Computed properties of Lu3C2I (P-3m1)

This crystal was derived from Y3C2I (P-3m1; itself a randomly generated crystal) by replacing Y by Lu.

Method
The geometry is from PBE (VASP, 520 eV cutoff) under symmetry constraints. Single-point runs followed with the hybrid HSE06@PBE (GPAW). Values from the machine-learned potential PET-OMAD-S and r2SCAN (GPAW) follow a separate relaxation.

Computing times, on virtual CPUs of a shared server
Method | k-points | One run
PBE (VASP) | 8×8×3 | not given
r2SCAN (GPAW) | 8×8×3 | 3.4 min on 6 CPUs
HSE06@PBE (GPAW) | 5×5×2 | 4.1 min on 2 CPUs
PET-OMAD-S | n/a | under 1 s on 1 CPU
One run is the wall time to compute the 6-atom cell from scratch, at fixed geometry with those k-points, plus any analysis of its bands, orbitals and charges, which differs between methods.

The HSE06@PBE k-mesh misses a band edge, which was reached by a step of 0.18 eV along the PBE bands. Spin-orbit coupling is left out of the properties listed below, though the crystal holds I. The formation energy's elemental references include diamond-cubic C and the I2 molecule.

Structure
The crystal is trigonal (P-3m1). Its primitive cell in extended XYZ format, in Å:
6
Lattice="3.6443 0 0 -1.8222 3.1561 0 0 0 10.1799" pbc="T T T"
C 1.822 1.052 6.621
C 0 2.104 3.559
Lu 0 2.104 7.68
Lu 0 0 5.09
Lu 1.822 1.052 2.5
I 0 0 0

Stability
At 0 K, PBE finds no imaginary vibration at the zone centre.

Properties
Property | PBE | HSE06@PBE | PET-OMAD-S | r2SCAN
Band gap (eV) | 0.40 | 1.18 | n/a | 0.70
Formation energy (eV/atom) | −0.700 | n/a | −0.656 | −0.914
Volume per atom (Å³) | 19.51 | n/a | 18.33 | 19.25
Bulk modulus (GPa) | n/a | n/a | 86 | n/a
Harmonic-mean electron mass (m_e) | 0.266 | n/a | n/a | 0.342
Highest TO phonon at Γ (cm⁻¹) | 521 | n/a | 515 | n/a

In PBE the gap is direct; the valence edge is mainly C p and Lu d; the conduction edge is mainly Lu d.